Relaxed structures from a DFT study of SiMe3(NHSiMe3) adsorbed on fluorinated α-Al2O3(0001), with 15.3 bridging F per nm²

They can include metastable forms and reference structures, such as a clean host or a free molecule. Learned potentials proposed many of the starting structures, and made any amorphous part.

The free adsorbate (C6H19NSi2), relaxed in r2SCAN+rVV10:
28
C6H19NSi2
Si 0.889 1.206 0.517
C -0.267 2.672 0.395
H -0.829 2.807 1.323
H 0.281 3.598 0.2
H -0.991 2.54 -0.411
C 2.088 1.485 1.922
H 1.566 1.556 2.88
H 2.645 2.415 1.787
H 2.812 0.67 1.995
C 1.813 1.046 -1.103
H 1.139 0.85 -1.939
H 2.54 0.233 -1.065
H 2.351 1.969 -1.332
C -1.969 -2.372 0.871
Si -0.877 -1.303 -0.204
C -1.921 -0.274 -1.366
C 0.24 -2.399 -1.229
N 0.031 -0.263 0.842
H -1.377 -2.964 1.573
H -2.551 -3.072 0.267
H -2.671 -1.769 1.45
H -2.629 0.349 -0.816
H -1.31 0.387 -1.986
H -2.492 -0.914 -2.044
H -0.338 -3.061 -1.879
H 0.869 -3.024 -0.591
H 0.903 -1.807 -1.864
H 0.056 -0.558 1.808

A slab (Al42C6F42H19NO42Si2), relaxed in r2SCAN+rVV10 with the first 28 atoms held:
154
Lattice="12.5758 0 0 -6.2879 10.891 0 0 0 30" pbc="T T F"
F 10.91 0.639 5
F 1.387 1.123 5.001
F 3.873 1.349 5.001
F 6.419 2.195 5.001
F 9.472 2.679 5
F -0.618 2.905 5
F 1.928 3.751 5
F 4.981 4.235 5
F 7.466 4.461 5
F -2.563 5.307 5
F 0.489 5.791 5
F 2.975 6.017 5
F 5.521 6.863 5
F -4.002 7.347 5
F -1.516 7.573 5
F 1.03 8.419 5.001
F 4.082 8.903 5
F 6.568 9.129 5
F -3.462 9.975 5
F -0.409 10.459 5
F 2.077 10.684 5
Al 5.391 1.038 5.824
Al 0.899 2.593 5.824
Al 8.984 4.149 5.824
Al 4.492 5.705 5.824
Al 0.001 7.261 5.824
Al -4.49 8.817 5.824
Al 3.594 10.373 5.824
Al 2.696 0.519 6.153
Al 10.78 2.074 6.153
Al 6.289 3.631 6.153
Al 1.797 5.186 6.152
Al -2.694 6.742 6.152
Al 5.39 8.298 6.152
Al 0.899 9.854 6.153
O 4.28 0.076 7.066
O 6.778 0.556 7.065
O 9.605 0.924 7.066
O -0.212 1.632 7.066
O 2.286 2.112 7.066
O 5.113 2.48 7.066
O 7.873 3.188 7.066
O 10.371 3.668 7.066
O 0.622 4.036 7.066
O 3.382 4.744 7.065
O 5.88 5.224 7.066
O 8.707 5.592 7.066
O -1.11 6.3 7.066
O 1.389 6.78 7.066
O 4.216 7.148 7.065
O 6.975 7.856 7.066
O -3.103 8.335 7.066
O -0.276 8.703 7.066
O 2.484 9.411 7.066
O 4.982 9.892 7.066
O -4.768 10.259 7.066
Al 0.001 0 7.882
Al 8.085 1.556 7.881
Al 3.594 3.112 7.881
Al -0.897 4.668 7.881
Al 7.187 6.224 7.88
Al 2.696 7.779 7.882
Al -1.795 9.336 7.88
Al 5.39 1.038 8.425
Al 0.899 2.593 8.426
Al 8.984 4.148 8.426
Al 4.493 5.705 8.425
Al 0.002 7.261 8.426
Al -4.491 8.817 8.426
Al 3.594 10.372 8.426
O 8.362 0.113 9.242
O 11.188 0.482 9.243
O 1.112 0.961 9.243
O 3.87 1.669 9.242
O 6.697 2.037 9.239
O 9.198 2.517 9.242
O -0.621 3.225 9.242
O 2.206 3.594 9.241
O 4.706 4.073 9.241
O 7.464 4.781 9.242
O -2.286 5.15 9.242
O 0.214 5.629 9.242
O 2.973 6.337 9.239
O 5.8 6.706 9.242
O 8.299 7.184 9.243
O -1.519 7.892 9.242
O 1.308 8.262 9.242
O 3.808 8.741 9.243
O 6.565 9.448 9.243
O -3.184 9.818 9.242
O -0.684 10.296 9.24
Al 2.695 0.52 10.164
Al 10.78 2.074 10.164
Al 6.287 3.63 10.161
Al 1.8 5.186 10.161
Al -2.693 6.742 10.158
Al 5.391 8.299 10.164
Al 0.899 9.854 10.162
Al 0.001 0 10.479
Al 8.085 1.555 10.476
Al 3.594 3.111 10.478
Al -0.895 4.669 10.477
Al 7.185 6.223 10.476
Al 2.697 7.78 10.478
Al -1.797 9.338 10.474
F 7.056 0.401 11.31
F 9.599 1.245 11.313
F -0.485 1.469 11.312
F 2.563 1.957 11.31
F 5.109 2.797 11.309
F 7.596 3.024 11.302
F -1.925 3.514 11.31
F 0.618 4.354 11.311
F 3.109 4.58 11.31
F 6.159 5.068 11.311
F 8.701 5.915 11.316
F -1.385 6.138 11.31
F 1.669 6.621 11.303
F 4.212 7.465 11.311
F 6.703 7.691 11.312
F -2.824 8.18 11.312
F -0.284 9.025 11.307
F 2.208 9.247 11.312
F 5.26 9.736 11.312
F -4.772 10.576 11.312
F -2.282 10.805 11.31
H 0.153 7.411 13.128
H 8.963 3.957 13.152
H -2.448 9.217 13.66
H -0.56 3.844 13.877
H -2.989 6.543 13.942
C 8.75 3.869 14.217
C 0.331 7.424 14.202
H 8.658 2.805 14.449
H 7.777 4.333 14.404
H 1.015 8.25 14.418
H 0.841 6.491 14.46
N -2.396 6.33 14.734
C -2.084 9.224 14.691
H -1.384 10.057 14.786
C -0.85 3.796 14.93
Si -1.281 7.594 15.136
H -0.907 2.741 15.214
Si -2.48 4.671 15.232
H -2.942 9.429 15.335
H -0.042 4.246 15.513
C 9.68 4.522 17.049
C -0.899 7.529 16.965
H -0.38 6.606 17.236
H -0.244 8.359 17.241
H 9.567 3.471 17.331
H 8.742 5.032 17.278
H -1.804 7.596 17.572
H -2.121 4.95 17.687

A slab (Al42C6F42H19NO42Si2), relaxed in r2SCAN+rVV10 with the first 28 atoms held:
154
Lattice="12.5758 0 0 -6.2879 10.891 0 0 0 30" pbc="T T F"
F 10.91 0.639 5
F 1.387 1.123 5.001
F 3.873 1.349 5.001
F 6.419 2.195 5.001
F 9.472 2.679 5
F -0.618 2.905 5
F 1.928 3.751 5
F 4.981 4.235 5
F 7.466 4.461 5
F -2.563 5.307 5
F 0.489 5.791 5
F 2.975 6.017 5
F 5.521 6.863 5
F -4.002 7.347 5
F -1.516 7.573 5
F 1.03 8.419 5.001
F 4.082 8.903 5
F 6.568 9.129 5
F -3.462 9.975 5
F -0.409 10.459 5
F 2.077 10.684 5
Al 5.391 1.038 5.824
Al 0.899 2.593 5.824
Al 8.984 4.149 5.824
Al 4.492 5.705 5.824
Al 0.001 7.261 5.824
Al -4.49 8.817 5.824
Al 3.594 10.373 5.824
Al 2.696 0.519 6.154
Al 10.78 2.075 6.153
Al 6.289 3.631 6.154
Al 1.798 5.186 6.152
Al -2.694 6.742 6.152
Al 5.39 8.298 6.152
Al 0.899 9.854 6.153
O 4.28 0.077 7.067
O 6.778 0.556 7.066
O 9.606 0.925 7.065
O -0.211 1.632 7.066
O 2.287 2.112 7.067
O 5.113 2.48 7.067
O 7.873 3.188 7.066
O 10.371 3.668 7.065
O 0.622 4.036 7.065
O 3.382 4.744 7.066
O 5.88 5.223 7.067
O 8.706 5.592 7.066
O -1.111 6.3 7.065
O 1.389 6.78 7.065
O 4.216 7.147 7.066
O 6.975 7.856 7.066
O -3.103 8.336 7.066
O -0.276 8.704 7.066
O 2.484 9.411 7.065
O 4.982 9.891 7.066
O -4.767 10.259 7.066
Al 0.001 0 7.882
Al 8.086 1.555 7.88
Al 3.594 3.112 7.883
Al -0.897 4.668 7.878
Al 7.187 6.224 7.881
Al 2.696 7.78 7.88
Al -1.796 9.336 7.881
Al 5.391 1.038 8.426
Al 0.899 2.593 8.426
Al 8.983 4.149 8.426
Al 4.493 5.705 8.426
Al 0 7.262 8.424
Al -4.49 8.817 8.426
Al 3.595 10.372 8.425
O 8.364 0.113 9.238
O 11.189 0.483 9.242
O 1.113 0.961 9.242
O 3.871 1.669 9.246
O 6.698 2.039 9.241
O 9.198 2.518 9.242
O -0.623 3.225 9.239
O 2.207 3.593 9.241
O 4.706 4.074 9.245
O 7.463 4.78 9.243
O -2.287 5.151 9.241
O 0.213 5.63 9.236
O 2.973 6.337 9.241
O 5.8 6.706 9.242
O 8.299 7.185 9.242
O -1.519 7.892 9.242
O 1.308 8.261 9.24
O 3.808 8.74 9.241
O 6.566 9.448 9.243
O -3.184 9.818 9.243
O -0.684 10.296 9.241
Al 2.695 0.518 10.163
Al 10.781 2.075 10.163
Al 6.289 3.63 10.161
Al 1.796 5.188 10.155
Al -2.694 6.744 10.163
Al 5.391 8.299 10.162
Al 0.901 9.852 10.159
Al 0.001 0.001 10.478
Al 8.088 1.556 10.475
Al 3.593 3.111 10.483
Al -0.901 4.669 10.472
Al 7.187 6.224 10.476
Al 2.696 7.779 10.477
Al -1.794 9.335 10.477
F 7.061 0.397 11.299
F 9.601 1.243 11.31
F -0.483 1.471 11.311
F 2.563 1.955 11.313
F 5.112 2.801 11.312
F 7.599 3.024 11.312
F -1.926 3.514 11.31
F 0.617 4.355 11.295
F 3.106 4.583 11.308
F 6.159 5.069 11.315
F 8.701 5.911 11.311
F -1.383 6.137 11.309
F 1.663 6.624 11.306
F 4.212 7.463 11.307
F 6.701 7.692 11.312
F -2.824 8.181 11.312
F -0.28 9.022 11.311
F 2.211 9.247 11.309
F 5.259 9.736 11.311
F -4.772 10.577 11.312
F -2.282 10.804 11.313
H 5.559 0.968 13.158
H 3.458 6 13.346
H 1.358 3.386 13.371
H 6.789 1.792 14.118
H 2.666 0.653 14.195
C 5.936 1.109 14.17
H 4.897 3.818 14.181
C 1.235 3.692 14.41
C 3.207 6.067 14.405
H 6.308 0.145 14.526
H 0.43 4.431 14.452
H 2.357 6.746 14.503
N 4.168 3.354 14.707
H 4.057 6.523 14.92
H 0.905 2.816 14.972
Si 2.829 4.379 15.112
C 3.087 0.671 15.204
Si 4.594 1.775 15.282
H -2.944 10.537 15.482
H 2.301 1.003 15.887
C 5.223 1.811 17.045
C 2.613 4.504 16.968
H 6.113 2.441 17.129
H 1.789 5.179 17.216
H 5.493 0.809 17.388
H 2.378 3.533 17.412
H 3.516 4.882 17.452
H 4.475 2.208 17.735

The free adsorbate (C6H19NSi2), relaxed in r2SCAN+rVV10:
28
C6H19NSi2
Si 0.773 -1.386 -0.013
C 0.608 -1.994 1.75
H -0.294 -2.598 1.874
H 1.464 -2.609 2.041
H 0.545 -1.161 2.453
C 0.859 -2.858 -1.162
H -0.059 -3.45 -1.115
H 1.685 -3.52 -0.894
H 1.003 -2.546 -2.198
C 2.338 -0.37 -0.141
H 2.304 0.515 0.499
H 2.508 -0.031 -1.166
H 3.206 -0.957 0.167
C -2.808 1.446 -0.536
Si -0.989 1.229 -0.169
C -0.638 1.629 1.625
C -0.001 2.405 -1.239
N -0.585 -0.424 -0.493
H -3.035 1.199 -1.576
H -3.122 2.48 -0.372
H -3.422 0.807 0.102
H -1.23 1.002 2.294
H 0.415 1.48 1.877
H -0.876 2.673 1.842
H -0.273 3.445 -1.041
H -0.175 2.21 -2.3
H 1.071 2.303 -1.057
H -1.27 -0.918 -1.05
